Relaxed structures: P63/mmc PdTe(10-10) on Ia-3 La2O3(110)

4 cells of PdTe(10-10) on 1 of La2O3(110), with [2-423] along [1-1-1]; the film is strained by −0.7% and −3.9% in the plane and +3.5% along its normal. The learned potential PET-MAD placed the film on the substrate, for up to three pairs of terminations. DFT then relaxed up to 6 Å on each side of the interface, with the rest of the substrate held and the rest of the film rigid, and the same atoms of each slab alone.

The interface (40 La, 60 O, 32 Pd and 32 Te atoms), relaxed in r2SCAN+rVV10:
164
Lattice="9.8162 0 0 -3.2721 9.2548 0 0 0 48" pbc="T T F"
O 0.89 4.561 7.128
La 4.711 0.272 7.185
O 4.1 2.507 7.197
O 7.115 6.402 7.329
La 1.665 2.4 7.416
La 4.948 6.988 7.39
O 2.652 7.501 7.408
La -1.365 4.477 7.575
O 2.568 0.045 7.74
O -0.659 2.122 7.666
La 1.816 5.771 8.905
O 4.325 5.663 9.112
O 5.628 8.332 9.072
O 5.627 0.937 9.158
La -1.796 7.83 9.195
La 4.753 3.272 9.292
O 2.262 3.368 9.436
O 7.13 3.611 9.387
O -0.551 5.779 9.389
La 8.031 1.32 9.503
O -0.788 9.168 10.987
O 2.236 6.903 11.052
La 4.723 7.082 11.084
O -0.532 2.456 11.21
La 4.898 0.006 11.289
La -1.616 4.638 11.29
O 7.094 6.813 11.34
La 1.826 2.185 11.5
O 4.312 2.358 11.499
O 7.343 0.053 11.582
La -1.45 7.966 13.041
O 7.095 3.458 13.112
O 4.314 5.945 13.126
O -0.551 5.642 13.201
La 8.367 1.421 13.269
O 2.231 3.675 13.337
La 1.822 6.048 13.269
O 0.895 0.901 13.427
O 0.895 8.362 13.412
La 4.722 3.602 13.497
La 7.994 4.759 15.044
O 4.167 9.246 14.973
O -2.488 7.166 15.062
O 4.056 2.019 15.183
La 1.636 2.314 15.273
La 4.908 6.941 15.273
O -0.784 2.609 15.363
O 2.488 6.716 15.484
La 1.822 9.123 15.501
O 5.649 4.636 15.573
La 8.367 1.025 17.048
O 2.377 3.726 17.119
O -0.895 5.52 17.134
O 1.041 0.953 17.209
La 4.722 3.207 17.277
La -1.823 7.834 17.277
O 0.551 8.241 17.344
O 5.993 1.169 17.434
O 5.503 7.937 17.419
La 1.45 5.916 17.505
O 5.76 4.558 18.98
O 8.775 2.271 19.07
La 1.45 2.446 19.052
O 2.721 7.071 19.191
La 4.908 0 19.28
La -1.636 4.627 19.28
O 3.823 2.184 19.37
La 5.095 6.809 19.509
O -2.231 6.984 19.491
O 0.784 4.697 19.581
La 5.096 3.35 21.079
O 0.559 8.063 21.131
O 6.002 1.017 21.174
O 1.038 1.312 21.158
La 8.346 1.428 21.32
La 1.862 6.038 21.276
O 5.519 8.317 21.327
O 4.173 5.541 21.381
O 7.466 3.755 21.451
La -1.824 8.217 21.496
O 1.038 4.587 23.048
La 4.772 0.098 23.056
O 4.018 2.467 23.073
O 7.381 6.655 23.208
La 1.659 2.254 23.252
La 4.944 6.938 23.306
O 2.519 7.223 23.411
La -1.33 4.559 23.511
O -0.738 2.179 23.562
O -0.874 9.232 23.634
O 6.124 1.203 24.61
O 4.285 5.141 24.613
O 5.882 8.541 24.838
La 1.9 5.662 25.045
O -0.371 6.02 25.147
La -1.742 7.839 25.23
La 4.792 3.102 25.26
La 8.133 1.187 25.464
O 2.284 3.196 25.512
O 7.25 3.721 25.484
Te 1.326 2.307 27.075
Te 1.148 9.068 27.136
Te 7.619 4.518 27.3
Te 4.37 6.902 27.286
Pd 0.391 4.401 28.434
Pd -1.244 9.103 28.448
Pd 3.576 2.178 28.494
Pd 5.213 4.507 28.503
Pd 1.94 6.801 28.51
Pd 6.794 6.898 28.478
Pd 3.6 9.19 28.489
Pd 8.401 2.316 28.581
Te 9.371 0.016 29.584
Te -0.534 6.744 29.617
Te 5.958 2.18 29.717
Te 2.796 4.542 29.678
Te 2.762 1.024 30.964
Te -0.477 3.381 30.971
Te 6.052 5.697 30.966
Te 2.777 7.999 30.98
Pd 5.218 1.046 32.209
Pd 0.323 1.056 32.172
Pd 1.989 3.371 32.158
Pd 6.86 3.354 32.155
Pd -1.307 5.681 32.179
Pd 3.6 5.686 32.173
Pd 0.313 7.978 32.165
Pd 5.244 8.018 32.155
Te 7.686 1.056 33.452
Te 4.414 3.37 33.452
Te 1.142 5.684 33.452
Te -2.13 7.997 33.452
Te 1.142 2.212 34.646
Te 7.686 4.526 34.646
Te 4.414 6.84 34.646
Te 1.142 9.153 34.646
Pd 3.588 2.204 35.909
Pd 8.504 2.216 35.91
Pd 0.316 4.517 35.909
Pd 5.232 4.529 35.91
Pd 1.96 6.843 35.91
Pd 6.86 6.831 35.909
Pd 3.588 9.145 35.909
Pd -1.312 9.157 35.91
Te 6.046 2.206 37.128
Te 2.774 4.52 37.128
Te -0.498 6.834 37.128
Te 6.046 9.147 37.128
Te 2.776 1.042 38.473
Te -0.496 3.356 38.473
Te 6.048 5.669 38.473
Te 2.776 7.983 38.473
Pd 0.307 1.02 39.585
Pd 5.245 1.061 39.581
Pd 6.851 3.333 39.585
Pd 1.973 3.374 39.581
Pd 3.579 5.647 39.585
Pd -1.299 5.688 39.581
Pd 0.307 7.961 39.585
Pd 5.245 8.002 39.581
Te 7.686 1.039 40.867
Te 4.414 3.353 40.867
Te 1.142 5.666 40.867
Te -2.131 7.98 40.867

The strained slab of P63/mmc PdTe(10-10) alone (32 Pd and 32 Te atoms), relaxed in r2SCAN+rVV10:
64
Lattice="9.8162 0 0 -3.2721 9.2548 0 0 0 26.88" pbc="T T F"
Te 1.149 2.167 6.672
Te 7.694 4.48 6.672
Te 4.421 6.794 6.672
Te 1.149 9.108 6.672
Pd 3.599 2.161 7.912
Pd 8.516 2.172 7.912
Pd 0.327 4.475 7.912
Pd 5.244 4.486 7.912
Pd 1.972 6.8 7.912
Pd 6.871 6.789 7.912
Pd -1.3 9.114 7.912
Pd 3.599 9.102 7.912
Te 6.058 2.168 9.047
Te 2.786 4.482 9.047
Te -0.486 6.795 9.047
Te 6.058 9.109 9.047
Te 2.785 1.016 10.372
Te -0.487 3.329 10.372
Te 6.057 5.643 10.372
Te 2.785 7.957 10.372
Pd 0.329 1.014 11.565
Pd 5.24 1.019 11.568
Pd 1.968 3.333 11.568
Pd 6.873 3.328 11.565
Pd -1.304 5.647 11.568
Pd 3.601 5.641 11.565
Pd 0.328 7.955 11.565
Pd 5.24 7.96 11.568
Te 7.694 1.018 12.844
Te 4.422 3.332 12.844
Te 1.15 5.646 12.844
Te -2.122 7.96 12.844
Te 1.15 2.174 14.038
Te 7.694 4.488 14.038
Te 4.422 6.802 14.038
Te 1.15 9.115 14.038
Pd 3.596 2.166 15.3
Pd 8.512 2.178 15.301
Pd 0.324 4.479 15.3
Pd 5.24 4.491 15.301
Pd 1.968 6.805 15.301
Pd 6.869 6.793 15.3
Pd -1.304 9.119 15.301
Pd 3.596 9.107 15.3
Te 6.054 2.168 16.52
Te 2.782 4.482 16.52
Te -0.49 6.796 16.52
Te 6.054 9.109 16.52
Te 2.784 1.004 17.864
Te -0.488 3.317 17.864
Te 6.056 5.631 17.864
Te 2.784 7.945 17.864
Pd 0.315 0.982 18.977
Pd 5.253 1.023 18.973
Pd 1.981 3.336 18.973
Pd 6.859 3.295 18.977
Pd 3.587 5.609 18.977
Pd -1.291 5.65 18.973
Pd 0.315 7.923 18.977
Pd 5.253 7.964 18.973
Te 7.694 1.001 20.259
Te 4.422 3.315 20.259
Te 1.15 5.628 20.259
Te -2.123 7.942 20.259

The interface (40 La, 60 O, 32 Pd and 32 Te atoms), relaxed in r2SCAN+rVV10:
164
Lattice="9.8162 0 0 -3.2721 9.2548 0 0 0 48" pbc="T T F"
O 5.573 0.933 7.23
La 1.867 5.608 7.179
O 5.866 8.563 7.276
La 4.71 3.201 7.419
O 4.21 5.542 7.362
La -1.835 7.83 7.387
O -0.43 5.976 7.47
La 7.859 1.274 7.582
O 2.182 3.456 7.582
O 6.941 3.511 7.677
O -0.828 9.176 8.895
La 4.751 7.072 8.977
O 2.235 6.875 9.06
O -0.577 2.401 9.205
La -1.573 4.601 9.2
O 7.155 6.83 9.3
La 1.604 9.248 9.251
O 7.274 0.117 9.547
La 1.767 2.192 9.513
O 4.268 2.349 9.532
O 7.106 3.474 11.123
O 4.337 5.976 11.113
La -1.453 7.955 11.091
O -0.543 5.659 11.233
La 8.341 1.429 11.288
La 1.822 6.041 11.29
O 0.886 0.883 11.44
O 2.224 3.686 11.361
O 0.866 8.359 11.425
La 4.739 3.617 11.498
La 7.994 4.759 13.042
O 4.167 9.246 12.97
O -2.488 7.166 13.059
O 4.056 2.019 13.18
La 1.636 2.314 13.27
La 4.908 6.941 13.27
O -0.784 2.609 13.36
O 2.488 6.716 13.481
La 1.822 9.123 13.498
O 5.649 4.636 13.57
La 8.367 1.025 15.045
O 2.377 3.726 15.116
O -0.895 5.52 15.131
O 1.041 0.953 15.206
La 4.722 3.207 15.274
La -1.823 7.834 15.274
O 0.551 8.241 15.342
O 5.993 1.169 15.431
O 5.503 7.937 15.416
La 1.45 5.916 15.502
La 1.45 2.446 17.049
O 5.76 4.558 16.977
O 8.775 2.271 17.067
O 2.721 7.071 17.188
La 4.908 0 17.277
La -1.636 4.627 17.277
O 3.823 2.184 17.367
La 5.095 6.809 17.506
O -2.231 6.984 17.488
O 0.784 4.697 17.578
O 1.041 1.318 19.138
La 5.095 3.339 19.053
O 0.551 8.085 19.124
O 5.993 1.014 19.213
La 8.367 1.421 19.281
La 1.822 6.048 19.281
O 5.503 8.302 19.349
O 7.439 3.735 19.424
O 4.167 5.529 19.439
La -1.823 8.23 19.509
O 0.9 4.612 20.994
La 4.713 0.114 21.078
O 4.062 2.533 21.069
O 7.337 6.652 21.223
La 1.646 2.284 21.303
La 4.908 6.958 21.276
O 2.501 7.244 21.321
O 9.033 2.089 21.467
La -1.427 4.513 21.492
O -0.906 9.24 21.53
La 1.842 5.677 23.064
O 5.644 0.96 23.22
La 4.766 3.266 23.23
O 4.313 5.594 23.192
O 5.619 8.346 23.194
La -1.825 7.827 23.343
O 2.325 3.316 23.444
O 7.147 3.635 23.371
La 8.03 1.318 23.471
O -0.521 5.788 23.495
O 2.583 0.272 24.609
O 2.373 7.336 24.595
O -0.372 2.576 24.85
O 6.908 6.433 25.001
La 4.725 7.04 25.035
La -1.566 4.635 25.216
La 4.864 0.019 25.273
La 1.805 2.231 25.416
O 4.333 2.488 25.504
O 7.458 0.171 25.624
Te 1.995 5.327 27.13
Te 5.335 3.208 27.158
Te 8.505 0.741 27.264
Te -1.101 7.7 27.286
Pd 4.459 5.49 28.361
Pd 1.384 0.709 28.514
Pd 2.926 3.12 28.537
Pd 7.834 3.084 28.51
Pd -0.389 5.389 28.508
Pd 1.304 7.746 28.484
Pd 6.146 7.769 28.473
Pd 6.158 0.857 28.554
Te 0.491 3.036 29.631
Te 6.941 5.397 29.574
Te 3.779 0.808 29.707
Te 3.732 7.75 29.66
Te 7.031 1.984 30.982
Te 3.765 4.287 30.966
Te 0.472 6.551 30.975
Te -2.808 8.874 30.964
Pd -0.324 8.907 32.143
Pd -0.317 1.951 32.172
Pd 4.571 1.972 32.201
Pd 1.307 4.258 32.194
Pd 6.218 4.308 32.151
Pd -1.96 6.587 32.201
Pd 2.941 6.583 32.175
Pd 4.551 8.895 32.16
Te 2.131 1.962 33.45
Te -1.141 4.275 33.45
Te 5.403 6.589 33.45
Te 2.131 8.903 33.45
Te 8.676 0.804 34.645
Te 5.404 3.117 34.645
Te 2.132 5.431 34.645
Te -1.141 7.745 34.645
Pd 1.306 0.795 35.907
Pd 6.221 0.807 35.908
Pd 2.949 3.121 35.908
Pd 7.85 3.109 35.907
Pd -0.323 5.434 35.908
Pd 4.578 5.422 35.907
Pd 1.306 7.736 35.907
Pd 6.221 7.748 35.908
Te 3.763 0.798 37.126
Te 0.491 3.111 37.126
Te 7.035 5.425 37.126
Te 3.763 7.739 37.126
Te 7.037 1.947 38.471
Te 3.765 4.261 38.471
Te 0.493 6.574 38.471
Te -2.779 8.888 38.471
Pd 4.568 1.925 39.584
Pd -0.31 1.966 39.58
Pd 1.296 4.238 39.584
Pd 6.234 4.28 39.58
Pd -1.976 6.552 39.584
Pd 2.962 6.593 39.58
Pd -0.31 8.907 39.58
Pd 4.568 8.866 39.584
Te 2.131 1.944 40.865
Te -1.141 4.258 40.865
Te 5.403 6.571 40.865
Te 2.131 8.885 40.865
